Relaxed point defects in SbAl2Te2Li (I-4m2)

Each is one defect in a periodic cell, named by the atoms that it adds and removes. Nearby atoms may have rearranged, and its site needn't be the most stable one. Unless it was free, the lattice is the bulk crystal's, which may come from another functional.

One Te vacancy (Al18Li9Sb9Te17, charge +2), relaxed in r2SCAN:
53
Lattice="12.9438 0 0 0 12.9438 0 6.4719 6.4719 9.604" pbc="T T T"
Sb 4.236 4.314 0.029
Sb 8.673 4.319 0.019
Sb 4.24 8.628 0.027
Sb 8.679 8.634 0.026
Sb 4.283 12.942 0.007
Sb 8.653 12.943 0.016
Al 12.917 2.158 1.503
Al 12.91 6.465 1.506
Al 12.92 10.772 1.485
Al 4.28 2.135 1.595
Al 8.618 2.142 1.595
Al 4.319 6.476 1.595
Al 8.562 6.478 1.589
Al 4.277 10.812 1.59
Al 8.619 10.813 1.6
Te 2.092 2.223 3.1
Te 6.444 2.178 3.124
Te 10.795 2.229 3.109
Te 2.113 6.486 3.069
Te 6.437 6.509 3.144
Te 10.754 6.488 3.067
Te 2.088 10.758 3.083
Te 6.439 10.829 3.121
Te 10.803 10.751 3.093
Li 15.332 12.964 4.54
Li 10.631 12.961 4.567
Li 6.515 4.339 4.801
Li 10.791 4.386 4.79
Li 15.191 4.375 4.775
Li 10.79 8.62 4.781
Li 15.188 8.633 4.764
Li 6.514 8.693 4.803
Li 6.501 12.985 4.851
Te 12.985 4.36 6.462
Te 12.983 8.537 6.453
Te 8.663 8.586 6.465
Te 17.283 8.587 6.462
Te 8.74 12.911 6.489
Te 17.178 12.912 6.486
Te 8.663 17.24 6.467
Te 17.286 17.244 6.467
Al 8.618 6.447 8.026
Al 17.264 6.45 8.029
Al 8.603 10.731 7.999
Al 17.265 10.731 7.997
Al 8.608 15.102 7.995
Al 17.263 15.104 7.992
Al 12.947 6.458 8.103
Al 12.926 10.21 8.405
Al 12.932 15.65 8.415
Sb 6.46 15.08 9.549
Sb 6.468 6.467 9.577
Sb 6.46 10.784 9.558

One Te vacancy (Al18Li9Sb9Te17, charge -2), loosely relaxed in r2SCAN:
53
Lattice="12.9438 0 0 0 12.9438 0 6.4719 6.4719 9.604" pbc="T T T"
Sb 12.935 8.658 0.029
Sb 4.342 12.92 0.008
Sb 8.617 12.923 0.026
Sb 12.951 12.94 0.034
Al 4.309 6.46 1.436
Al 4.33 2.214 1.468
Al 8.617 2.21 1.495
Al 8.602 6.465 1.456
Al 12.948 2.182 1.572
Al 12.935 6.478 1.551
Al 4.26 10.767 1.592
Al 8.626 10.767 1.597
Al 12.924 10.798 1.646
Te 2.163 2.136 3.105
Te 10.789 2.142 3.132
Te 6.462 2.193 3.082
Te 2.175 6.482 3.051
Te 6.444 6.479 3.058
Te 10.739 6.482 3.054
Te 6.441 10.821 3.15
Te 10.778 10.865 3.222
Te 15.048 10.878 3.226
Li 6.502 4.36 4.791
Li 10.861 4.364 4.8
Li 15.107 4.35 4.79
Li 6.496 8.627 4.788
Li 10.849 8.614 4.806
Li 15.098 8.625 4.805
Li 6.454 13.003 4.84
Li 11.19 12.917 5.224
Li 14.557 12.917 5.299
Te 12.964 8.465 6.467
Te 8.642 8.604 6.504
Te 17.283 8.608 6.512
Te 8.707 12.956 6.509
Te 17.132 12.96 6.512
Te 8.65 17.243 6.502
Te 12.976 17.189 6.482
Te 17.284 17.248 6.512
Al 12.981 11.089 7.384
Al 12.936 14.708 7.703
Al 12.961 6.363 7.997
Al 8.649 6.454 8.074
Al 17.253 6.458 8.083
Al 8.677 10.78 8.073
Al 17.215 10.789 8.076
Al 8.671 15.114 8.116
Al 17.2 15.113 8.12
Sb 10.944 10.81 9.426
Sb 14.961 10.806 9.456
Sb 6.474 10.797 9.584
Sb 10.881 15.134 9.565
Sb 14.988 15.13 9.575

One Te vacancy (Al18Li9Sb9Te17, charge -1, atomic moments summing to 0.4 μB), relaxed in r2SCAN:
53
Lattice="12.9438 0 0 0 12.9438 0 6.4719 6.4719 9.604" pbc="T T T"
Sb 12.943 4.308 0.003
Sb 0.003 12.931 0.004
Al 4.32 2.179 1.523
Al 8.597 2.177 1.536
Al 4.289 6.471 1.522
Al 8.623 6.47 1.539
Al 4.313 10.777 1.527
Al 8.599 10.772 1.534
Al 12.94 2.152 1.565
Al 12.93 6.466 1.564
Al 12.934 10.768 1.557
Te 2.144 2.146 3.121
Te 6.45 2.172 3.12
Te 10.782 2.157 3.131
Te 2.141 6.498 3.104
Te 6.447 6.496 3.101
Te 10.766 6.493 3.111
Te 2.14 10.832 3.109
Te 6.45 10.814 3.116
Te 10.773 10.81 3.118
Li 15.099 4.346 4.803
Li 6.501 4.356 4.8
Li 10.859 4.354 4.816
Li 6.5 8.657 4.801
Li 10.858 8.654 4.819
Li 15.098 8.668 4.808
Li 6.461 12.967 4.841
Li 10.945 12.94 4.921
Li 14.807 12.935 5.006
Te 8.651 8.608 6.499
Te 17.276 8.608 6.505
Te 12.969 8.66 6.51
Te 8.694 12.914 6.508
Te 17.155 12.913 6.503
Te 8.653 17.233 6.497
Te 12.97 17.194 6.507
Te 17.277 17.23 6.501
Al 12.958 11.155 7.745
Al 12.948 14.768 7.831
Al 12.956 6.456 7.979
Al 8.642 6.453 8.053
Al 17.254 6.451 8.058
Al 8.666 10.757 8.087
Al 17.221 10.762 8.088
Al 8.665 15.089 8.076
Al 17.22 15.082 8.077
Sb 10.874 10.807 9.544
Sb 10.809 6.473 9.586
Sb 15.087 6.471 9.6
Sb 15.018 10.807 9.562
Sb 6.47 15.081 9.592
Sb 10.85 15.091 9.567
Sb 15.035 15.083 9.578

One Sb vacancy (Al18Li9Sb8Te18, charge +3), relaxed in r2SCAN:
53
Lattice="12.9438 0 0 0 12.9438 0 6.4719 6.4719 9.604" pbc="T T T"
Sb 4.327 4.331 0
Sb 4.328 8.613 0.004
Sb 4.326 12.942 0.098
Sb 8.62 12.945 0.079
Al 8.583 2.226 1.549
Al 12.905 6.465 1.523
Al 4.305 2.227 1.559
Al 4.285 6.474 1.559
Al 8.608 6.478 1.553
Al 4.312 10.722 1.57
Al 8.598 10.731 1.56
Al 12.905 2.693 1.922
Al 12.922 10.266 1.924
Te 2.137 2.118 3.131
Te 10.725 2.144 3.142
Te 6.443 2.169 3.114
Te 2.102 6.474 3.077
Te 6.443 6.498 3.081
Te 10.767 6.498 3.095
Te 6.454 10.827 3.118
Te 2.152 10.847 3.16
Te 10.746 10.878 3.151
Li 6.513 4.383 4.697
Li 6.518 8.637 4.693
Li 15.102 4.34 4.795
Li 10.789 4.362 4.813
Li 15.095 8.615 4.796
Li 10.826 8.665 4.802
Li 6.511 12.982 4.8
Li 10.854 13.004 4.904
Li 15.107 12.98 4.909
Te 4.381 8.616 6.436
Te 4.38 17.203 6.438
Te 8.604 8.624 6.467
Te 12.955 8.582 6.521
Te 8.64 12.921 6.488
Te 12.969 12.919 6.519
Te 17.298 12.915 6.481
Te 8.576 17.219 6.488
Te 12.945 17.245 6.509
Al 16.736 6.441 7.667
Al 9.166 6.453 7.692
Al 8.693 10.785 8.048
Al 12.942 10.762 8.043
Al 17.191 10.774 8.031
Al 12.943 15.084 8.047
Al 17.198 15.06 8.038
Al 12.942 6.443 8.077
Al 8.69 15.059 8.058
Sb 6.463 10.788 9.51
Sb 6.467 15.086 9.522
Sb 15.081 10.805 9.597
Sb 15.085 15.09 9.6

One Sb vacancy (Al18Li9Sb8Te18, charge -3), loosely relaxed in r2SCAN:
53
Lattice="12.9438 0 0 0 12.9438 0 6.4719 6.4719 9.604" pbc="T T T"
Sb 8.665 4.257 0.014
Sb 13.002 4.138 0.126
Sb 12.86 8.815 0.117
Al 12.522 11.608 1.204
Al 13.195 1.46 1.292
Al 8.727 2.031 1.523
Al 4.355 2.123 1.538
Al 4.31 6.507 1.543
Al 12.933 6.486 1.509
Al 8.519 10.816 1.543
Al 4.158 10.899 1.481
Al 8.613 6.44 1.55
Te 14.866 10.923 2.887
Te 10.892 2.138 3.006
Te 6.538 2.131 3.056
Te 2.237 2.178 3.108
Te 6.455 6.485 3.129
Te 10.762 6.479 3.119
Te 2.157 6.551 3.12
Te 6.307 10.815 3.055
Te 10.646 10.844 3.097
Li 15.197 12.931 4.748
Li 6.55 4.259 4.82
Li 10.717 4.255 4.801
Li 15.155 4.354 4.803
Li 10.82 8.687 4.799
Li 15.246 8.781 4.797
Li 6.481 12.956 4.802
Li 10.724 13.026 4.784
Li 6.454 8.725 4.855
Te 13.019 8.632 6.478
Te 8.646 8.71 6.492
Te 12.956 12.931 6.472
Te 8.599 13.014 6.549
Te 17.31 17.118 6.505
Te 12.945 17.238 6.479
Te 17.284 12.778 6.55
Te 8.601 17.371 6.604
Te 17.387 8.393 6.71
Al 12.955 6.465 8.09
Al 17.365 10.626 8.12
Al 8.591 10.826 8.062
Al 12.976 10.785 8.056
Al 17.286 14.991 8.061
Al 12.907 15.089 8.051
Al 8.495 15.201 8.085
Al 7.928 6.721 8.313
Al 18.043 6.051 8.401
Sb 15.279 6.394 9.489
Sb 10.613 6.535 9.475
Sb 10.803 10.806 9.601
Sb 10.725 15.142 9.588
Sb 15.069 15.073 9.603

One Sb vacancy (Al18Li9Sb8Te18, charge +1), relaxed in r2SCAN:
53
Lattice="12.9438 0 0 0 12.9438 0 6.4719 6.4719 9.604" pbc="T T T"
Sb 8.615 -0.001 -0.001
Sb 4.32 8.614 0.006
Sb 8.616 8.621 0
Sb 12.94 8.627 0.012
Sb 4.325 12.935 0.038
Al 12.895 2.067 1.42
Al 12.93 10.899 1.435
Al 4.306 2.176 1.548
Al 8.576 2.166 1.533
Al 8.593 10.784 1.541
Al 4.302 6.47 1.567
Al 8.595 6.473 1.557
Al 12.91 6.458 1.625
Al 4.317 10.764 1.565
Te 2.072 2.119 2.997
Te 10.788 2.131 3.001
Te 2.103 10.859 3.043
Te 10.802 10.869 3.017
Te 6.44 2.182 3.122
Te 2.143 6.473 3.131
Te 6.447 6.489 3.122
Te 10.731 6.483 3.139
Te 6.458 10.808 3.127
Li 10.773 4.298 4.798
Li 15.155 4.31 4.813
Li 6.499 4.353 4.814
Li 15.12 8.648 4.804
Li 6.502 8.657 4.798
Li 10.79 8.686 4.78
Li 6.501 12.979 4.803
Li 10.817 12.986 4.79
Li 15.13 12.987 4.798
Te 12.944 8.618 6.47
Te 8.649 12.924 6.485
Te 12.959 12.923 6.478
Te 17.276 12.94 6.48
Te 12.954 17.208 6.464
Te 8.591 8.569 6.584
Te 17.327 8.584 6.566
Te 8.598 17.261 6.59
Te 17.335 17.29 6.601
Al 12.935 6.443 7.976
Al 12.937 10.779 8.035
Al 17.234 10.799 8.043
Al 12.942 15.07 8.044
Al 8.617 6.443 8.126
Al 8.637 10.791 8.061
Al 8.632 15.056 8.078
Al 17.255 15.074 8.068
Al 17.356 6.477 8.185
Sb 6.457 10.782 9.573
Sb 10.79 10.795 9.602
Sb 15.079 10.795 9.597

One Sb vacancy (Al18Li9Sb8Te18, charge -1), loosely relaxed in r2SCAN:
53
Lattice="12.9438 0 0 0 12.9438 0 6.4719 6.4719 9.604" pbc="T T T"
Sb 4.284 4.291 -0.001
Sb 8.627 4.289 0.01
Sb 8.633 8.637 0
Sb 12.923 4.049 0.159
Sb 12.929 8.926 0.152
Al 4.222 2.076 1.488
Al 8.645 2.072 1.505
Al 4.293 6.471 1.536
Al 8.603 6.471 1.544
Al 12.918 6.493 1.539
Al 4.237 10.847 1.485
Al 8.648 10.858 1.494
Al 12.882 11.54 1.636
Al 12.865 1.523 1.68
Te 6.422 2.084 2.983
Te 6.433 10.889 2.982
Te 2.132 2.139 3.131
Te 2.135 6.509 3.1
Te 6.441 6.498 3.107
Te 10.752 6.508 3.107
Te 2.132 10.897 3.109
Te 10.731 10.868 3.132
Te 10.7 2.146 3.18
Li 6.497 4.227 4.688
Li 6.514 8.78 4.712
Li 10.828 4.357 4.802
Li 15.15 4.354 4.797
Li 10.823 8.678 4.808
Li 15.143 8.674 4.8
Li 6.494 12.974 4.8
Li 10.693 12.973 4.915
Li 15.246 12.992 4.887
Te 8.615 17.176 6.423
Te 4.421 8.607 6.494
Te 8.606 8.609 6.467
Te 12.98 8.612 6.502
Te 12.965 12.917 6.494
Te 4.394 17.207 6.473
Te 12.979 17.228 6.497
Te 8.548 12.899 6.617
Te 17.354 12.91 6.619
Al 7.993 6.399 7.921
Al 18.008 6.415 7.969
Al 12.964 6.451 8.062
Al 8.543 10.699 8.111
Al 17.314 10.714 8.117
Al 12.936 10.771 8.067
Al 8.538 15.12 8.097
Al 12.939 15.078 8.059
Al 17.326 15.123 8.11
Sb 10.519 6.454 9.442
Sb 15.397 6.462 9.451
Sb 10.757 15.106 9.591

One Sb vacancy (Al18Li9Sb8Te18, charge -2, atomic moments summing to 0.4 μB), relaxed in r2SCAN:
53
Lattice="12.9438 0 0 0 12.9438 0 6.4719 6.4719 9.604" pbc="T T T"
Sb 4.295 4.3 0.001
Sb 8.637 4.264 0.031
Sb 8.619 8.623 -0.001
Sb 12.899 8.868 0.109
Sb 12.956 4.101 0.16
Al 12.639 11.734 1.278
Al 8.642 2.046 1.535
Al 4.237 2.093 1.515
Al 4.298 6.487 1.534
Al 8.608 6.461 1.544
Al 12.941 6.514 1.51
Al 8.559 10.844 1.522
Al 4.168 10.863 1.468
Al 12.904 1.628 1.636
Te 14.892 10.955 2.903
Te 6.426 2.087 3.025
Te 6.335 10.826 3.02
Te 6.445 6.482 3.112
Te 10.77 6.525 3.095
Te 2.152 6.555 3.115
Te 10.712 10.902 3.054
Te 2.161 2.192 3.168
Te 10.713 2.186 3.185
Li 6.502 4.229 4.731
Li 10.847 4.38 4.803
Li 15.202 4.402 4.842
Li 6.463 8.734 4.796
Li 10.869 8.736 4.76
Li 15.234 8.769 4.799
Li 6.463 12.937 4.801
Li 15.204 12.937 4.804
Li 10.698 12.976 4.87
Te 8.659 8.634 6.435
Te 8.652 17.189 6.419
Te 13.022 8.63 6.487
Te 12.952 12.921 6.49
Te 4.425 17.185 6.545
Te 12.994 17.247 6.508
Te 17.294 12.808 6.582
Te 8.555 12.902 6.577
Te 17.421 8.424 6.694
Al 8.093 6.434 7.97
Al 12.981 6.475 8.091
Al 17.33 10.642 8.134
Al 8.56 10.712 8.087
Al 12.953 10.774 8.069
Al 17.312 15.033 8.079
Al 8.514 15.117 8.069
Al 12.929 15.084 8.059
Al 18.188 6.17 8.322
Sb 10.57 6.488 9.443
Sb 15.335 6.433 9.492
Sb 10.733 15.114 9.573

One Sb vacancy (Al18Li9Sb8Te18, charge -4, atomic moments summing to 0.4 μB), loosely relaxed in r2SCAN:
53
Lattice="12.9438 0 0 0 12.9438 0 6.4719 6.4719 9.604" pbc="T T T"
Sb 4.306 4.31 -0.001
Sb 4.275 8.653 0.001
Sb 12.965 4.156 0.101
Sb 12.899 8.802 0.112
Al 13.062 1.395 1.122
Al 12.732 11.576 1.095
Al 8.691 2.056 1.529
Al 4.298 6.483 1.548
Al 8.614 6.454 1.546
Al 12.926 6.476 1.483
Al 8.602 10.841 1.545
Al 4.224 10.877 1.531
Al 4.308 2.099 1.551
Te 10.852 2.133 3.001
Te 2.15 2.151 3.046
Te 10.752 10.826 3.045
Te 2.032 10.859 2.971
Te 6.501 2.161 3.066
Te 2.14 6.506 3.119
Te 6.452 6.491 3.126
Te 10.76 6.476 3.118
Te 6.403 10.817 3.07
Li 10.741 12.993 4.745
Li 15.199 12.955 4.729
Li 10.71 4.244 4.802
Li 15.173 4.286 4.795
Li 10.752 8.708 4.806
Li 15.227 8.758 4.8
Li 6.501 12.974 4.802
Li 6.517 4.273 4.857
Li 6.48 8.729 4.874
Te 12.973 8.616 6.481
Te 12.96 12.927 6.476
Te 17.287 12.877 6.533
Te 8.631 12.976 6.537
Te 12.943 17.235 6.484
Te 17.328 8.507 6.632
Te 8.62 8.627 6.557
Te 17.293 17.226 6.555
Te 8.599 17.328 6.602
Al 12.941 6.458 8.118
Al 17.346 10.7 8.074
Al 8.567 10.783 8.052
Al 12.95 10.773 8.054
Al 12.921 15.089 8.055
Al 17.309 15.077 8.058
Al 8.524 15.167 8.073
Al 18.036 6.265 8.501
Al 7.859 6.595 8.484
Sb 15.266 6.43 9.49
Sb 10.624 6.496 9.504
Sb 15.121 10.752 9.601
Sb 15.09 15.096 9.602

One Li vacancy (Al18Li8Sb9Te18, charge -1), relaxed in r2SCAN:
53
Lattice="12.9438 0 0 0 12.9438 0 6.4719 6.4719 9.604" pbc="T T T"
Sb 8.624 8.624 0.004
Al 4.307 2.157 1.549
Al 8.604 2.158 1.546
Al 12.926 2.153 1.541
Al 4.341 6.468 1.572
Al 8.559 6.47 1.577
Al 12.922 6.459 1.552
Al 4.337 10.787 1.564
Al 8.56 10.79 1.57
Al 12.92 10.786 1.555
Te 2.137 2.179 3.105
Te 6.452 2.183 3.119
Te 10.763 2.179 3.105
Te 2.139 6.497 3.1
Te 10.754 6.497 3.102
Te 6.442 6.611 3.148
Te 6.44 10.704 3.133
Te 2.139 10.8 3.099
Te 10.751 10.8 3.103
Li 6.507 4.408 4.761
Li 10.81 4.354 4.802
Li 15.143 4.355 4.801
Li 10.754 8.657 4.834
Li 15.205 8.659 4.827
Li 6.504 12.912 4.754
Li 10.811 12.967 4.799
Li 15.142 12.967 4.798
Te 4.459 8.6 6.448
Te 8.55 8.595 6.466
Te 12.973 8.609 6.476
Te 8.644 12.907 6.495
Te 12.966 12.918 6.492
Te 17.287 12.911 6.495
Te 8.643 17.237 6.499
Te 12.966 17.238 6.494
Te 17.288 17.239 6.498
Al 8.632 6.492 8.032
Al 12.945 6.466 8.047
Al 17.258 6.499 8.024
Al 8.634 10.715 8.025
Al 17.257 10.716 8.021
Al 8.627 15.075 8.044
Al 17.25 15.078 8.046
Al 12.945 10.759 8.051
Al 12.941 15.082 8.056
Sb 15.101 6.467 9.598
Sb 6.469 10.778 9.59
Sb 10.782 10.784 9.601
Sb 15.102 10.787 9.601
Sb 10.776 15.093 9.602
Sb 19.407 15.092 9.603
Sb 6.467 19.405 9.597
Sb 10.784 19.411 9.601

One Al vacancy (Al17Li9Sb9Te18, charge -3), relaxed in r2SCAN:
53
Lattice="12.9438 0 0 0 12.9438 0 6.4719 6.4719 9.604" pbc="T T T"
Sb 12.948 8.639 0.018
Sb 12.927 0.312 0.238
Sb 12.928 4.042 0.186
Al 12.923 6.36 1.42
Al 12.927 10.917 1.432
Al 4.282 6.439 1.514
Al 8.62 6.441 1.517
Al 4.288 10.811 1.52
Al 8.623 10.816 1.52
Al 8.661 2.155 1.646
Al 4.232 2.153 1.668
Te 2.168 2.152 3.125
Te 6.453 2.188 3.091
Te 10.739 2.157 3.075
Te 2.119 6.491 3.064
Te 6.446 6.505 3.083
Te 10.77 6.496 3.066
Te 2.127 10.773 3.07
Te 6.452 10.802 3.091
Te 10.771 10.778 3.073
Li 10.774 4.258 4.71
Li 15.207 4.272 4.722
Li 10.786 13.033 4.717
Li 15.204 13.008 4.735
Li 6.517 4.326 4.798
Li 10.768 8.644 4.802
Li 15.149 8.64 4.794
Li 6.496 8.663 4.843
Li 6.522 13.012 4.792
Te 12.974 17.232 6.447
Te 8.632 8.603 6.546
Te 12.951 8.599 6.486
Te 17.267 8.607 6.536
Te 8.671 12.915 6.49
Te 12.974 12.906 6.457
Te 17.293 12.918 6.502
Te 8.664 17.265 6.503
Te 17.292 17.27 6.516
Al 8.603 15.093 8.014
Al 12.947 15.079 8.005
Al 17.295 15.096 8.029
Al 12.927 6.427 8.06
Al 8.475 10.795 8.129
Al 12.927 10.776 8.064
Al 17.388 10.79 8.129
Al 8.46 6.441 8.16
Al 17.403 6.453 8.158
Sb 10.747 6.508 9.592
Sb 15.11 6.505 9.579
Sb 10.741 10.736 9.587
Sb 15.114 10.744 9.578
Sb 10.782 15.096 9.574
Sb 15.104 15.098 9.576

One Al vacancy (Al17Li9Sb9Te18, charge -2, atomic moments summing to 0.5 μB), relaxed in r2SCAN:
53
Lattice="12.9438 0 0 0 12.9438 0 6.4719 6.4719 9.604" pbc="T T T"
Sb 12.935 0.303 0.139
Sb 12.924 4.115 0.105
Sb 12.943 8.632 0.072
Al 4.293 6.445 1.527
Al 8.605 6.441 1.531
Al 4.294 10.822 1.52
Al 8.611 10.821 1.523
Al 12.922 10.95 1.489
Al 8.643 2.142 1.633
Al 12.919 6.374 1.551
Al 4.272 2.146 1.658
Te 10.811 2.203 2.943
Te 2.139 2.205 3.027
Te 6.466 2.163 3.121
Te 2.142 6.488 3.108
Te 6.443 6.486 3.105
Te 10.745 6.484 3.112
Te 2.134 10.831 3.08
Te 6.448 10.802 3.095
Te 10.759 10.839 3.088
Li 10.766 4.21 4.725
Li 15.223 4.244 4.749
Li 10.771 13.119 4.718
Li 15.199 13.077 4.736
Li 6.52 4.315 4.812
Li 6.493 8.664 4.824
Li 10.79 8.678 4.787
Li 15.126 8.676 4.781
Li 6.519 12.98 4.815
Te 12.97 12.935 6.438
Te 12.976 17.22 6.435
Te 8.645 8.585 6.508
Te 12.95 8.605 6.473
Te 17.254 8.581 6.502
Te 8.653 12.896 6.535
Te 17.301 12.893 6.542
Te 8.661 17.22 6.517
Te 17.302 17.221 6.53
Al 12.928 6.422 8.028
Al 12.924 10.791 8.019
Al 12.946 15.085 8.012
Al 8.515 6.43 8.119
Al 17.355 6.434 8.122
Al 8.579 10.727 8.107
Al 17.277 10.718 8.106
Al 8.603 15.075 8.065
Al 17.286 15.072 8.077
Sb 10.769 6.51 9.579
Sb 15.091 6.498 9.567
Sb 10.789 10.735 9.603
Sb 15.061 10.741 9.593
Sb 10.79 15.098 9.595
Sb 15.09 15.094 9.602

One interstitial Te atom (Al18Li9Sb9Te19, charge -2), relaxed in r2SCAN:
55
Lattice="12.9438 0 0 0 12.9438 0 6.4719 6.4719 9.604" pbc="T T T"
Sb 8.611 4.487 0.139
Sb 8.61 12.895 0.088
Al 4.29 2.112 1.522
Al 12.893 2.111 1.521
Al 8.584 2.211 1.507
Al 4.233 6.413 1.479
Al 12.99 6.393 1.492
Al 4.203 10.763 1.464
Al 13.007 10.777 1.487
Al 8.618 10.705 1.738
Al 8.621 6.76 1.814
Te 6.149 11.003 3.049
Te 2.115 2.133 3.076
Te 6.432 2.188 3.094
Te 10.725 2.21 3.073
Te 11.032 6.262 3.115
Te 6.209 6.365 3.095
Te 2.14 6.467 3.059
Te 2.139 10.731 3.061
Te 11.098 11.196 3.075
Te 8.738 8.804 3.494
Li 11.114 8.759 4.543
Li 15.134 4.327 4.738
Li 6.366 8.708 4.671
Li 15.147 12.901 4.736
Li 6.464 4.326 4.808
Li 15.14 8.618 4.789
Li 6.455 13.005 4.807
Li 10.816 4.266 4.856
Li 10.844 13.137 4.88
Te 17.249 8.613 6.542
Te 8.634 12.835 6.458
Te 12.988 12.877 6.467
Te 17.261 12.894 6.492
Te 8.622 17.197 6.489
Te 12.972 17.25 6.456
Te 17.254 17.245 6.477
Te 13.013 8.612 6.55
Te 8.676 8.498 6.711
Al 8.594 15.015 8.002
Al 12.956 15.068 7.974
Al 17.214 15.073 8.013
Al 8.621 6.391 8.117
Al 12.973 6.43 8.068
Al 17.206 6.442 8.075
Al 8.626 10.683 8.06
Al 12.996 10.78 8.1
Al 17.186 10.775 8.106
Sb 10.765 15.052 9.522
Sb 15.065 15.152 9.511
Sb 6.468 10.733 9.56
Sb 10.774 10.738 9.567
Sb 19.387 15.054 9.569
Sb 6.452 19.37 9.563
Sb 10.785 19.369 9.565

One interstitial Te atom (Al18Li9Sb9Te19, charge -1, atomic moments summing to 0.6 μB), relaxed in r2SCAN:
55
Lattice="12.9438 0 0 0 12.9438 0 6.4719 6.4719 9.604" pbc="T T T"
Sb 8.588 4.465 0.131
Sb 8.639 12.934 0.059
Al 4.219 10.712 1.444
Al 12.915 2.131 1.546
Al 8.6 2.212 1.534
Al 4.193 6.395 1.498
Al 12.944 6.45 1.503
Al 13.075 10.795 1.454
Al 4.294 2.104 1.556
Al 8.754 10.733 1.604
Al 8.512 6.74 1.73
Te 6.242 10.952 2.992
Te 11.101 11.068 3.029
Te 2.126 2.144 3.105
Te 6.447 2.134 3.112
Te 10.75 2.232 3.096
Te 6.179 6.314 3.118
Te 10.889 6.447 3.094
Te 2.093 6.474 3.077
Te 2.178 10.749 3.066
Te 8.531 8.865 3.425
Li 6.49 4.273 4.82
Li 15.134 4.334 4.768
Li 10.805 4.366 4.812
Li 15.12 8.628 4.784
Li 10.945 8.801 4.76
Li 6.501 12.943 4.813
Li 15.154 12.917 4.765
Li 10.854 13.068 4.817
Li 6.346 8.631 4.875
Te 8.667 12.822 6.447
Te 12.999 8.608 6.549
Te 12.987 12.871 6.46
Te 17.292 12.871 6.473
Te 8.648 17.203 6.487
Te 17.272 17.25 6.47
Te 12.957 17.257 6.45
Te 17.197 8.627 6.567
Te 8.704 8.511 6.689
Al 8.626 15.007 7.979
Al 12.952 15.071 7.954
Al 17.266 15.06 7.971
Al 8.661 6.381 8.118
Al 12.98 6.43 8.069
Al 17.237 6.441 8.066
Al 8.62 10.707 8.078
Al 12.974 10.776 8.098
Al 17.183 10.789 8.124
Sb 10.78 15.014 9.518
Sb 6.479 15.075 9.541
Sb 15.102 15.144 9.45
Sb 6.479 6.467 9.559
Sb 10.768 10.719 9.588
Sb 19.398 10.756 9.593
Sb 10.809 19.363 9.598

One interstitial Sb atom (Al18Li9Sb10Te18, charge +1), loosely relaxed in r2SCAN:
55
Lattice="12.9438 0 0 0 12.9438 0 6.4719 6.4719 9.604" pbc="T T T"
Sb 12.929 4.371 0.137
Sb 8.643 4.496 0.159
Al 8.396 10.864 1.319
Al 7.99 6.766 1.429
Al 13.047 10.729 1.363
Al 4.276 10.823 1.449
Al 12.947 2.12 1.548
Al 4.292 2.186 1.522
Al 4.284 6.533 1.495
Al 8.566 2.226 1.574
Al 13.07 6.501 1.752
Sb 10.363 7.581 2.03
Te 10.669 10.402 2.782
Te 2.139 10.844 3.031
Te 6.403 10.863 3.028
Te 10.748 14.749 3.039
Te 2.147 2.197 3.095
Te 6.417 2.208 3.111
Te 2.322 6.586 3.149
Te 6.219 6.61 3.25
Te 11.608 6.188 4.049
Li 15.277 4.375 4.732
Li 6.506 4.36 4.774
Li 15.231 8.768 4.798
Li 10.753 12.642 4.841
Li 6.473 12.994 4.785
Li 15.159 12.989 4.759
Li 10.79 3.8 4.858
Li 6.459 8.835 4.852
Li 10.862 8.675 5.089
Te 13.063 4.375 6.382
Te 12.954 12.894 6.397
Te 8.667 17.254 6.413
Te 8.601 8.666 6.522
Te 13.094 8.784 6.54
Te 8.614 12.878 6.468
Te 17.267 12.949 6.501
Te 4.39 17.28 6.512
Te 17.283 8.755 6.594
Al 12.809 15.127 7.802
Al 8.677 15.103 7.933
Al 8.64 6.46 7.985
Al 17.267 6.52 8.021
Al 12.939 6.553 7.964
Al 17.315 15.101 8.046
Al 8.595 10.805 8.119
Al 13 10.873 8.122
Al 17.265 10.902 8.163
Sb 14.937 15.242 9.295
Sb 6.487 6.474 9.544
Sb 10.79 6.518 9.527
Sb 15.073 6.612 9.523
Sb 6.603 15.003 9.53
Sb 10.793 15.128 9.508
Sb 10.797 10.828 9.6

One interstitial Sb atom (Al18Li9Sb10Te18, charge +3), relaxed in r2SCAN:
55
Lattice="12.9438 0 0 0 12.9438 0 6.4719 6.4719 9.604" pbc="T T T"
Sb 0.027 8.623 0.022
Sb 4.285 8.624 0.031
Sb 8.626 8.604 0.032
Al 8.596 6.238 1.401
Al 8.596 10.991 1.382
Al 4.211 6.457 1.519
Al 13.003 6.454 1.508
Al 4.21 10.796 1.524
Al 13.009 10.792 1.515
Al 8.6 2.142 1.6
Al 4.257 2.156 1.561
Al 12.943 2.151 1.561
Te 2.124 2.184 3.116
Te 6.421 2.179 3.096
Te 10.772 2.181 3.099
Te 6.465 6.388 3.07
Te 10.738 6.37 3.056
Te 2.125 6.48 3.142
Te 6.473 10.931 3.064
Te 10.732 10.945 3.051
Sb 8.626 8.657 3.223
Te 2.128 10.839 3.153
Li 15.141 4.322 4.804
Li 11.02 8.671 4.846
Li 15.129 8.667 4.764
Li 15.14 13.022 4.814
Li 6.49 4.256 4.897
Li 10.848 4.258 4.905
Li 6.32 8.686 4.948
Li 6.485 13.081 4.905
Li 10.843 13.085 4.915
Te 8.704 8.595 6.458
Te 13.016 8.584 6.478
Te 17.206 8.584 6.496
Te 8.653 12.949 6.485
Te 13.003 12.929 6.529
Te 17.249 12.92 6.533
Te 8.661 17.201 6.481
Te 13.009 17.194 6.519
Te 17.251 17.198 6.524
Al 8.629 6.369 8.045
Al 12.893 6.435 8.009
Al 17.289 6.43 8.019
Al 12.896 10.746 8.008
Al 17.284 10.748 8.022
Al 8.627 10.833 8.032
Al 8.634 15.082 8.051
Al 12.878 15.071 8.073
Al 17.322 15.068 8.072
Sb 15.086 6.594 9.479
Sb 15.083 10.632 9.488
Sb 6.47 6.484 9.589
Sb 10.772 6.487 9.598
Sb 6.468 10.75 9.583
Sb 10.771 10.758 9.588
